Relaxed structures: Fm-3m NbN(100) on I4/mcm Mo5Si3(100)

10 cells of NbN(100) on 2 of Mo5Si3(100), with [021] along [010]; the film is strained by −0.7% and −2.2% in the plane and +0.8% along its normal. The learned potential PET-MAD placed the film on the substrate, for up to three pairs of terminations. DFT then relaxed up to 6 Å on each side of the interface, with the rest of the substrate held and the rest of the film rigid, and the same atoms of each slab alone.

The interface (60 Mo, 60 N, 60 Nb and 36 Si atoms), relaxed in r2SCAN+rVV10:
216
Lattice="0 9.6335 0 -9.7839 0 0 0 0 40.32" pbc="T T F"
Si -7.349 1.567 6.781
Si -2.457 1.567 6.781
Si -4.891 8.067 6.777
Si 0.001 8.067 6.777
Mo -7.332 4.005 7.484
Mo -2.441 4.005 7.484
Mo -9.782 5.633 7.484
Mo -4.89 5.633 7.484
Mo -4.897 0.711 7.881
Mo -0.005 0.711 7.881
Mo -7.338 8.925 7.884
Mo -2.446 8.925 7.884
Si -9.777 3.202 8.256
Si -4.885 3.202 8.256
Si -7.337 6.435 8.259
Si -2.445 6.435 8.259
Mo -7.335 2.172 9.252
Mo -2.443 2.172 9.252
Mo -9.783 7.466 9.25
Mo -4.891 7.466 9.25
Si -8.562 0.003 9.986
Si -6.116 0.001 9.987
Si -3.67 0.003 9.986
Si -1.224 0.001 9.987
Mo -8.561 4.818 9.96
Mo -6.114 4.818 9.959
Mo -3.669 4.818 9.96
Mo -1.222 4.818 9.959
Mo -4.891 2.188 10.692
Mo 0.001 2.188 10.692
Mo -7.337 7.449 10.693
Mo -2.445 7.449 10.693
Si -7.338 3.203 11.59
Si -2.446 3.203 11.59
Si -4.892 6.433 11.59
Si 0 6.433 11.59
Mo -7.338 0.74 12.114
Mo -2.446 0.74 12.114
Mo -4.892 8.894 12.114
Mo 0 8.894 12.114
Mo -4.892 4.077 12.617
Mo 0 4.077 12.617
Mo -7.338 5.556 12.617
Mo -2.446 5.556 12.617
Si -4.892 1.611 13.162
Si 0 1.611 13.162
Si -7.338 8.022 13.162
Si -2.446 8.022 13.162
Mo -7.338 2.66 14.034
Mo -2.446 2.66 14.034
Mo -4.892 6.974 14.034
Mo 0 6.974 14.034
Mo -8.561 0 14.774
Mo -6.115 0 14.774
Mo -3.669 0 14.774
Mo -1.223 0 14.774
Si -8.561 4.817 14.774
Si -6.115 4.817 14.774
Si -3.669 4.817 14.774
Si -1.223 4.817 14.774
Mo -9.776 2.654 15.524
Mo -4.904 2.66 15.49
Mo -7.346 6.979 15.525
Mo -2.433 6.974 15.49
Si -2.451 1.612 16.348
Si -4.887 8.022 16.348
Si -7.347 1.587 16.43
Si -9.775 8.046 16.43
Mo -7.351 4.048 16.943
Mo -2.435 4.083 16.907
Mo -9.771 5.586 16.943
Mo -4.903 5.55 16.907
Mo -4.929 0.717 17.403
Mo -2.409 8.917 17.402
Mo -9.752 0.785 17.463
Mo -7.37 8.849 17.463
Si -4.931 3.185 17.938
Si -2.408 6.448 17.938
Si -0.042 3.275 18.002
Si -7.296 6.359 18.002
Mo -2.463 2.217 18.765
Mo -4.875 7.417 18.765
Mo -7.426 2.221 18.937
Mo -9.697 7.412 18.937
Si -3.669 0 19.474
Mo -3.669 4.817 19.493
Si -6.155 0.089 19.569
Mo -8.561 4.817 19.637
Si -1.184 9.544 19.569
Mo -6.122 4.65 19.679
Mo -1.216 4.983 19.678
Si -8.561 0 19.843
Mo -4.701 2.046 20.234
Mo -2.638 7.588 20.234
Mo -0.359 2.203 20.274
Mo -6.979 7.43 20.274
Nb -2.255 0.498 21.904
Nb -3.122 3.451 21.943
Nb -4.215 6.182 21.945
Nb -5.083 9.136 21.903
Nb -0.205 4.335 22.137
Nb -7.134 5.3 22.138
Nb -6.2 2.512 22.236
Nb -1.138 7.122 22.236
N -4.167 1.522 22.298
N -1.203 2.393 22.317
N -6.136 7.241 22.316
N -3.171 8.113 22.298
Nb -8.934 1.378 22.366
Nb -8.189 8.256 22.366
N -6.998 0.495 22.564
N -8.084 3.384 22.643
N -5.117 4.356 22.62
N -2.222 5.278 22.62
N -9.038 6.25 22.642
N -0.341 9.139 22.565
N -2.282 0.509 24.259
N -5.055 9.127 24.256
N -3.165 3.332 24.522
N -0.328 4.315 24.535
N -7.011 5.32 24.539
N -4.174 6.302 24.52
N -8.979 1.439 24.616
Nb -4.194 1.428 24.623
Nb -1.209 2.347 24.599
N -6.131 2.44 24.58
N -1.208 7.192 24.58
Nb -6.13 7.292 24.596
N -8.145 8.193 24.616
Nb -3.145 8.205 24.622
Nb -6.975 0.413 24.673
Nb -8.128 3.473 24.742
Nb -5.083 4.353 24.728
Nb -2.259 5.279 24.73
Nb -8.995 6.156 24.741
Nb -0.365 9.216 24.676
Nb -2.152 0.382 26.539
Nb -5.187 9.239 26.535
N -4.013 1.376 26.845
N -1.407 2.371 26.826
Nb -3.302 3.412 26.795
Nb -0.178 4.155 26.779
Nb -7.162 5.478 26.783
Nb -4.039 6.212 26.791
N -5.932 7.255 26.824
N -3.328 8.245 26.843
N -7.177 0.492 26.877
Nb -9.138 1.576 26.854
Nb -5.979 2.341 26.873
N -7.889 3.397 26.907
N -5.28 4.412 26.911
N -2.06 5.219 26.911
N -9.233 6.237 26.907
Nb -1.355 7.297 26.877
Nb -7.981 8.062 26.855
N -0.155 9.143 26.877
Nb -7.093 0.483 29.024
N -2.201 0.483 29.024
N -9.05 1.447 29.024
Nb -4.158 1.447 29.024
N -6.115 2.41 29.024
Nb -1.223 2.41 29.024
Nb -8.071 3.373 29.024
N -3.179 3.373 29.024
Nb -5.136 4.337 29.024
N -0.244 4.337 29.024
N -7.093 5.3 29.024
Nb -2.201 5.3 29.024
Nb -9.05 6.263 29.024
N -4.158 6.263 29.024
Nb -6.115 7.227 29.024
N -1.223 7.227 29.024
N -8.071 8.19 29.024
Nb -3.179 8.19 29.024
N -5.136 9.153 29.024
Nb -0.244 9.153 29.024
N -7.091 0.481 31.194
N -4.156 1.444 31.194
N -1.221 2.407 31.194
N -8.069 3.371 31.194
N -5.134 4.334 31.194
N -2.199 5.297 31.194
N -9.048 6.261 31.194
N -6.113 7.224 31.194
N -3.178 8.187 31.194
N -0.242 9.151 31.194
Nb -2.199 0.481 31.397
Nb -9.048 1.444 31.397
Nb -6.113 2.407 31.397
Nb -3.178 3.371 31.397
Nb -0.242 4.334 31.397
Nb -7.091 5.297 31.397
Nb -4.156 6.261 31.397
Nb -1.221 7.224 31.397
Nb -8.07 8.187 31.397
Nb -5.134 9.151 31.397
Nb -7.083 0.478 33.326
Nb -4.147 1.441 33.326
Nb -1.212 2.404 33.326
Nb -8.061 3.368 33.326
Nb -5.126 4.331 33.326
Nb -2.191 5.295 33.326
Nb -9.039 6.258 33.326
Nb -6.104 7.221 33.326
Nb -3.169 8.184 33.326
Nb -0.234 9.148 33.326
N -2.189 0.478 33.614
N -9.038 1.442 33.614
N -6.103 2.405 33.614
N -3.168 3.369 33.614
N -0.233 4.332 33.614
N -7.081 5.295 33.614
N -4.146 6.259 33.614
N -1.211 7.222 33.614
N -8.06 8.185 33.614
N -5.125 9.149 33.614

The strained slab of Fm-3m NbN(100) alone (60 N and 60 Nb atoms), relaxed in r2SCAN+rVV10:
120
Lattice="0 9.6335 0 -9.7839 0 0 0 0 25.6" pbc="T T F"
N -7.085 0.475 7.057
N -4.175 1.456 7.056
N -1.214 2.402 7.056
N -8.089 3.382 7.057
N -5.128 4.329 7.056
N -2.218 5.309 7.056
N -9.041 6.255 7.055
N -6.132 7.236 7.056
N -3.171 8.182 7.056
N -0.262 9.162 7.056
Nb -2.231 0.494 7.419
Nb -9.029 1.437 7.419
Nb -6.145 2.42 7.419
Nb -3.158 3.365 7.419
Nb -0.274 4.347 7.419
Nb -7.072 5.292 7.419
Nb -4.188 6.273 7.419
Nb -1.202 7.218 7.418
Nb -8.102 8.2 7.419
Nb -5.115 9.145 7.419
Nb -7.188 0.55 9.378
Nb -4.071 1.379 9.378
Nb -1.318 2.476 9.378
Nb -7.984 3.306 9.378
Nb -5.231 4.403 9.378
Nb -2.114 5.233 9.377
Nb -9.145 6.329 9.378
Nb -6.028 7.16 9.378
Nb -3.275 8.256 9.378
Nb -0.157 9.087 9.377
N -2.099 0.454 9.525
N -9.161 1.474 9.525
N -6.012 2.381 9.525
N -3.29 3.4 9.524
N -0.142 4.308 9.524
N -7.204 5.327 9.525
N -4.056 6.235 9.525
N -1.333 7.254 9.524
N -7.969 8.161 9.525
N -5.247 9.181 9.524
N -7.22 0.46 11.625
N -4.043 1.465 11.626
N -1.35 2.387 11.625
N -7.957 3.391 11.626
N -5.263 4.314 11.625
N -2.086 5.317 11.626
N -9.177 6.24 11.625
N -6 7.245 11.626
N -3.307 8.167 11.625
N -0.13 9.171 11.626
Nb -2.143 0.36 11.775
Nb -9.121 1.563 11.774
Nb -6.056 2.287 11.774
Nb -3.25 3.49 11.774
Nb -0.186 4.213 11.775
Nb -7.164 5.417 11.774
Nb -4.099 6.14 11.775
Nb -1.294 7.343 11.774
Nb -8.013 8.066 11.775
Nb -5.207 9.27 11.774
Nb -7.094 0.482 13.903
N -2.202 0.482 13.903
N -9.051 1.446 13.903
Nb -4.159 1.446 13.903
N -6.116 2.409 13.903
Nb -1.224 2.409 13.903
Nb -8.073 3.372 13.903
N -3.181 3.372 13.903
Nb -5.138 4.336 13.903
N -0.245 4.336 13.903
N -7.094 5.299 13.903
Nb -2.202 5.299 13.903
Nb -9.051 6.262 13.903
N -4.159 6.262 13.903
Nb -6.116 7.226 13.903
N -1.224 7.226 13.903
N -8.073 8.189 13.903
Nb -3.181 8.189 13.903
N -5.138 9.152 13.903
Nb -0.245 9.152 13.903
N -7.092 0.479 16.072
N -4.157 1.443 16.072
N -1.222 2.406 16.072
N -8.071 3.369 16.072
N -5.136 4.333 16.072
N -2.2 5.296 16.072
N -9.049 6.26 16.072
N -6.114 7.223 16.072
N -3.179 8.186 16.072
N -0.244 9.15 16.072
Nb -2.2 0.479 16.276
Nb -9.049 1.443 16.276
Nb -6.114 2.406 16.276
Nb -3.179 3.369 16.276
Nb -0.244 4.333 16.276
Nb -7.093 5.296 16.276
Nb -4.157 6.26 16.276
Nb -1.222 7.223 16.276
Nb -8.071 8.186 16.276
Nb -5.136 9.15 16.276
Nb -7.084 0.476 18.204
Nb -4.149 1.44 18.204
Nb -1.214 2.403 18.204
Nb -8.062 3.367 18.204
Nb -5.127 4.33 18.204
Nb -2.192 5.293 18.204
Nb -9.041 6.257 18.204
Nb -6.106 7.22 18.204
Nb -3.17 8.183 18.204
Nb -0.235 9.147 18.204
N -2.191 0.477 18.493
N -9.039 1.441 18.493
N -6.104 2.404 18.493
N -3.169 3.367 18.493
N -0.234 4.331 18.493
N -7.083 5.294 18.493
N -4.147 6.258 18.493
N -1.212 7.221 18.493
N -8.061 8.184 18.493
N -5.126 9.148 18.493

The interface (60 Mo, 60 N, 60 Nb and 36 Si atoms), relaxed in r2SCAN+rVV10:
216
Lattice="0 9.6335 0 -9.7839 0 0 0 0 40.32" pbc="T T F"
Mo -7.321 2.57 6.913
Mo -2.429 2.57 6.913
Mo -9.765 7.062 6.914
Mo -4.873 7.062 6.914
Si -8.557 4.809 7.185
Si -6.11 4.82 7.187
Si -3.665 4.809 7.185
Si -1.218 4.82 7.187
Mo -8.559 0.005 7.54
Mo -3.667 0.005 7.54
Mo -6.115 9.629 7.537
Mo -1.223 9.629 7.537
Mo -9.779 2.651 8.072
Mo -4.887 2.651 8.072
Mo -7.338 6.98 8.072
Mo -2.446 6.98 8.072
Si -7.335 1.615 9.105
Si -2.443 1.615 9.105
Si -4.894 8.021 9.104
Si -0.002 8.021 9.104
Mo -7.333 4.139 9.469
Mo -2.441 4.139 9.469
Mo -9.78 5.494 9.468
Mo -4.888 5.494 9.468
Mo -9.782 0.751 10.07
Mo -4.89 0.751 10.07
Mo -7.339 8.885 10.071
Mo -2.447 8.885 10.071
Si -9.781 3.202 10.559
Si -4.889 3.202 10.559
Si -7.337 6.433 10.558
Si -2.445 6.433 10.558
Mo -7.337 2.168 11.49
Mo -2.445 2.168 11.49
Mo -4.892 7.466 11.491
Mo 0 7.466 11.491
Si -8.561 0 12.197
Si -6.115 0 12.197
Si -3.669 0 12.197
Si -1.223 0 12.197
Mo -8.561 4.817 12.197
Mo -6.115 4.817 12.197
Mo -3.669 4.817 12.197
Mo -1.223 4.817 12.197
Mo -4.892 2.157 12.937
Mo 0 2.157 12.937
Mo -7.338 7.477 12.937
Mo -2.446 7.477 12.937
Si -7.338 3.205 13.808
Si -2.446 3.205 13.808
Si -4.892 6.428 13.808
Si 0 6.428 13.808
Mo -7.338 0.74 14.354
Mo -2.446 0.74 14.354
Mo -4.892 8.894 14.354
Mo 0 8.894 14.354
Mo -4.892 4.077 14.857
Mo 0 4.077 14.857
Mo -7.338 5.556 14.857
Mo -2.446 5.556 14.857
Si -4.885 1.599 15.414
Si -0.018 1.597 15.386
Si -7.321 8.036 15.39
Si -2.453 8.033 15.413
Mo -2.439 2.637 16.275
Mo -7.359 2.653 16.267
Mo -9.764 6.98 16.269
Mo -4.901 6.998 16.281
Mo -8.561 0.001 17.015
Si -6.138 4.788 16.975
Si -3.67 4.819 16.98
Si -1.199 4.848 16.975
Mo -6.115 0.009 17.06
Si -8.561 4.817 17.057
Mo -3.668 9.632 17.085
Mo -1.224 9.624 17.055
Mo -0.013 2.649 17.674
Mo -4.877 2.653 17.724
Mo -7.326 6.983 17.681
Mo -2.466 6.984 17.727
Si -7.287 1.697 18.688
Si -0.047 7.937 18.685
Si -2.493 1.552 18.817
Si -4.845 8.082 18.824
Mo -2.332 4.053 19.036
Mo -5.017 5.587 19.052
Mo -7.382 4.096 19.23
Mo -9.732 5.539 19.229
Mo -9.657 0.682 19.605
Mo -7.479 8.955 19.609
Mo -5.112 0.751 19.942
Mo -2.213 8.876 19.949
Si -4.504 3.345 20.019
Si -2.841 6.289 20.025
Si -0.004 3.118 20.073
Si -7.336 6.522 20.1
N -8.562 0.002 21.456
Nb -7.602 1.974 21.455
Nb -9.528 7.665 21.463
Nb -1.78 4.057 21.718
Nb -5.543 5.556 21.738
Nb -8.557 4.803 21.863
N -5.733 0.938 22.043
Nb -0.848 1.097 22.095
Nb -6.456 8.53 22.089
N -1.599 8.697 22.072
Nb -3.67 9.619 22.111
N -2.641 2.029 22.313
N -9.527 2.943 22.334
N -0.704 5.815 22.337
N -7.54 6.648 22.299
Nb -4.616 2.738 22.422
N -6.624 3.801 22.367
Nb -2.674 6.878 22.427
N -4.672 7.582 22.355
N -3.658 4.8 22.467
N -7.608 1.848 24.194
N -9.466 7.727 24.153
Nb -5.659 0.977 24.343
N -6.667 8.697 24.313
N -3.647 0.012 24.387
N -0.744 0.969 24.381
N -1.602 3.895 24.373
N -8.589 4.841 24.436
N -5.623 5.727 24.404
Nb -0.774 5.902 24.442
Nb -1.673 8.607 24.389
Nb -2.704 2.037 24.481
Nb -9.459 2.883 24.515
Nb -6.676 3.791 24.488
Nb -3.612 4.727 24.547
Nb -7.568 6.732 24.521
Nb -4.734 7.712 24.525
Nb -8.604 9.596 24.517
N -4.711 2.907 24.631
N -2.798 6.722 24.634
Nb -9.599 7.793 26.445
Nb -7.626 2.055 26.48
N -8.414 0.014 26.626
Nb -3.735 0.089 26.613
N -5.762 0.933 26.576
Nb -1.803 3.959 26.597
Nb -5.712 5.921 26.585
N -1.821 8.655 26.622
N -2.545 1.91 26.69
N -9.682 2.861 26.701
N -6.458 3.879 26.714
N -3.829 4.824 26.735
N -0.57 5.763 26.686
N -7.755 6.722 26.718
N -4.494 7.698 26.728
Nb -6.547 8.549 26.733
Nb -0.645 0.826 26.756
Nb -4.589 2.738 26.793
Nb -8.503 4.681 26.756
Nb -2.573 6.62 26.775
Nb -8.604 0.03 28.875
N -3.712 0.03 28.875
Nb -5.669 0.993 28.875
N -0.777 0.993 28.875
N -7.626 1.957 28.875
Nb -2.734 1.957 28.875
Nb -9.583 2.92 28.875
N -4.691 2.92 28.875
Nb -6.647 3.883 28.875
N -1.756 3.883 28.875
N -8.604 4.847 28.875
Nb -3.712 4.847 28.875
N -5.669 5.81 28.875
Nb -0.777 5.81 28.875
Nb -7.626 6.773 28.875
N -2.734 6.773 28.875
N -9.583 7.737 28.875
Nb -4.691 7.737 28.875
N -6.647 8.7 28.875
Nb -1.756 8.7 28.875
N -8.602 0.027 31.045
N -5.667 0.99 31.045
N -2.732 1.954 31.045
N -9.581 2.917 31.045
N -6.646 3.881 31.045
N -3.711 4.844 31.045
N -0.775 5.807 31.045
N -7.624 6.771 31.045
N -4.689 7.734 31.045
N -1.754 8.697 31.045
Nb -3.711 0.027 31.249
Nb -0.775 0.99 31.249
Nb -7.624 1.954 31.249
Nb -4.689 2.917 31.249
Nb -1.754 3.881 31.249
Nb -8.603 4.844 31.249
Nb -5.667 5.807 31.249
Nb -2.732 6.771 31.249
Nb -9.581 7.734 31.249
Nb -6.646 8.697 31.249
Nb -8.594 0.024 33.177
Nb -5.659 0.988 33.177
Nb -2.724 1.951 33.177
Nb -9.572 2.914 33.177
Nb -6.637 3.878 33.177
Nb -3.702 4.841 33.177
Nb -0.767 5.804 33.177
Nb -7.616 6.768 33.177
Nb -4.68 7.731 33.177
Nb -1.745 8.694 33.177
N -3.701 0.025 33.465
N -0.766 0.988 33.465
N -7.614 1.952 33.465
N -4.679 2.915 33.465
N -1.744 3.878 33.465
N -8.593 4.842 33.465
N -5.657 5.805 33.465
N -2.722 6.769 33.465
N -9.571 7.732 33.465
N -6.636 8.695 33.465

The interface (60 Mo, 60 N, 60 Nb and 36 Si atoms), relaxed in r2SCAN+rVV10:
216
Lattice="0 9.6335 0 -9.7839 0 0 0 0 40.96" pbc="T T F"
Mo -7.338 4.135 6.738
Mo -2.446 4.135 6.738
Mo -4.892 5.502 6.739
Mo 0 5.502 6.739
Si -9.778 3.092 7.372
Si -4.886 3.092 7.372
Si -7.332 6.548 7.368
Si -2.44 6.548 7.368
Mo -7.335 2.23 8.385
Mo -2.443 2.23 8.385
Mo -9.78 7.41 8.384
Mo -4.888 7.41 8.384
Si -8.562 0.003 8.842
Si -6.117 0.002 8.846
Si -3.67 0.003 8.842
Si -1.225 0.002 8.846
Mo -8.56 4.82 9.091
Mo -6.114 4.819 9.091
Mo -3.668 4.82 9.091
Mo -1.222 4.819 9.091
Mo -4.893 2.15 9.762
Mo -0.001 2.15 9.762
Mo -7.337 7.492 9.76
Mo -2.445 7.492 9.76
Si -7.336 3.187 10.71
Si -2.445 3.187 10.71
Si -9.782 6.451 10.711
Si -4.89 6.451 10.711
Mo -7.34 0.682 11.155
Mo -2.448 0.682 11.155
Mo -9.781 8.952 11.152
Mo -4.889 8.952 11.152
Mo -4.892 4.063 11.718
Mo 0 4.063 11.718
Mo -7.336 5.572 11.717
Mo -2.444 5.572 11.717
Si -4.892 1.611 12.246
Si 0 1.611 12.246
Si -7.338 8.022 12.246
Si -2.446 8.022 12.246
Mo -7.338 2.66 13.118
Mo -2.446 2.66 13.118
Mo -4.892 6.974 13.118
Mo 0 6.974 13.118
Mo -8.561 0 13.857
Mo -6.115 0 13.857
Mo -3.669 0 13.857
Mo -1.223 0 13.857
Si -8.561 4.817 13.857
Si -6.115 4.817 13.857
Si -3.669 4.817 13.857
Si -1.223 4.817 13.857
Mo -4.892 2.66 14.597
Mo 0 2.66 14.597
Mo -7.338 6.974 14.597
Mo -2.446 6.974 14.597
Si -7.337 1.591 15.453
Si -2.447 1.606 15.466
Si -9.783 8.027 15.467
Si -4.893 8.043 15.454
Mo -7.323 4.029 16.005
Mo -2.459 4.051 16.011
Mo -9.771 5.582 16.011
Mo -4.906 5.605 16.005
Mo -9.772 0.696 16.565
Mo -4.896 0.707 16.575
Mo -7.334 8.927 16.575
Mo -2.458 8.938 16.566
Si -4.869 3.219 17.036
Si -0.033 3.189 16.993
Si -7.361 6.415 17.035
Si -2.412 6.445 16.993
Mo -7.324 2.128 17.922
Mo -2.471 2.155 17.94
Mo -9.759 7.479 17.941
Mo -4.906 7.506 17.922
Mo -8.562 4.719 18.621
Mo -6.115 4.817 18.624
Mo -1.223 4.817 18.627
Mo -3.668 4.915 18.621
Si -1.223 0 18.847
Si -6.115 0 18.919
Si -3.682 0.029 18.894
Si -8.548 9.604 18.894
Mo -0.019 2.121 19.255
Mo -2.427 7.513 19.255
Mo -4.874 2.238 19.352
Mo -7.356 7.396 19.351
Si -7.363 2.949 20.308
Si -2.568 3.175 20.317
Si -9.661 6.459 20.317
Si -4.867 6.684 20.308
Mo -0.184 3.761 21.031
Mo -4.77 4.316 21.014
Mo -7.458 5.318 21.013
Mo -2.26 5.872 21.031
N -9.478 0.395 22.781
N -6.59 1.356 22.787
N -5.639 8.276 22.789
N -2.75 9.239 22.781
Nb -2.663 4.122 22.925
Nb -9.564 5.51 22.927
Nb -8.524 2.3 23.03
Nb -3.703 7.333 23.031
Nb -4.683 0.473 23.133
Nb -1.608 1.355 23.112
Nb -5.806 3.251 23.132
N -0.651 3.389 23.142
N -1.793 6.244 23.142
Nb -6.421 6.38 23.133
Nb -0.837 8.277 23.112
Nb -7.547 9.159 23.133
N -7.595 4.442 23.185
N -4.633 5.191 23.185
N -3.682 2.338 23.295
N -8.546 7.295 23.295
Nb -9.557 0.492 25.09
Nb -6.625 1.459 25.098
N -2.606 4.243 25.145
N -9.622 5.39 25.145
Nb -5.603 8.174 25.099
Nb -2.67 9.142 25.091
N -4.643 0.48 25.264
N -1.722 1.476 25.29
N -8.55 2.409 25.259
N -5.702 3.415 25.319
N -6.525 6.218 25.318
N -3.677 7.226 25.26
N -0.721 8.157 25.289
N -7.584 9.154 25.264
Nb -3.736 2.431 25.413
Nb -0.636 3.425 25.399
Nb -7.7 4.409 25.367
Nb -4.528 5.225 25.366
Nb -1.808 6.209 25.398
Nb -8.491 7.202 25.413
N -9.413 0.48 27.377
N -6.716 1.421 27.387
Nb -2.742 4.454 27.372
Nb -9.487 5.178 27.373
N -5.513 8.211 27.389
N -2.817 9.152 27.377
Nb -5.541 3.237 27.543
N -7.448 4.345 27.546
N -4.782 5.287 27.545
Nb -6.689 6.394 27.542
Nb -4.705 0.604 27.564
Nb -1.619 1.3 27.576
N -3.489 2.441 27.586
Nb -8.61 2.493 27.564
N -0.871 3.351 27.572
N -1.575 6.281 27.572
Nb -3.619 7.137 27.565
N -8.741 7.191 27.586
Nb -0.826 8.331 27.574
Nb -7.525 9.027 27.564
Nb -9.537 0.482 29.708
N -4.645 0.482 29.708
Nb -6.602 1.446 29.708
N -1.71 1.446 29.708
N -8.559 2.409 29.708
Nb -3.667 2.409 29.708
N -5.624 3.373 29.708
Nb -0.732 3.373 29.708
Nb -7.581 4.336 29.708
N -2.689 4.336 29.708
N -9.537 5.299 29.708
Nb -4.645 5.299 29.708
N -6.602 6.263 29.708
Nb -1.71 6.263 29.708
Nb -8.559 7.226 29.708
N -3.667 7.226 29.708
Nb -5.624 8.189 29.708
N -0.732 8.189 29.708
N -7.581 9.153 29.708
Nb -2.689 9.153 29.708
N -9.536 0.48 31.878
N -6.6 1.443 31.878
N -3.665 2.406 31.878
N -0.73 3.37 31.878
N -7.579 4.333 31.878
N -4.644 5.296 31.878
N -1.708 6.26 31.878
N -8.557 7.223 31.878
N -5.622 8.187 31.878
N -2.687 9.15 31.878
Nb -4.644 0.48 32.081
Nb -1.708 1.443 32.081
Nb -8.557 2.406 32.081
Nb -5.622 3.37 32.081
Nb -2.687 4.333 32.081
Nb -9.536 5.296 32.081
Nb -6.6 6.26 32.081
Nb -3.665 7.223 32.081
Nb -0.73 8.187 32.081
Nb -7.579 9.15 32.081
Nb -9.527 0.477 34.01
Nb -6.592 1.44 34.01
Nb -3.657 2.404 34.01
Nb -0.721 3.367 34.01
Nb -7.57 4.33 34.01
Nb -4.635 5.293 34.01
Nb -1.7 6.257 34.01
Nb -8.549 7.22 34.01
Nb -5.614 8.184 34.01
Nb -2.678 9.147 34.01
N -4.634 0.478 34.298
N -1.699 1.441 34.298
N -8.547 2.404 34.298
N -5.612 3.368 34.298
N -2.677 4.331 34.298
N -9.526 5.294 34.298
N -6.591 6.258 34.298
N -3.655 7.221 34.298
N -0.72 8.184 34.298
N -7.569 9.148 34.298
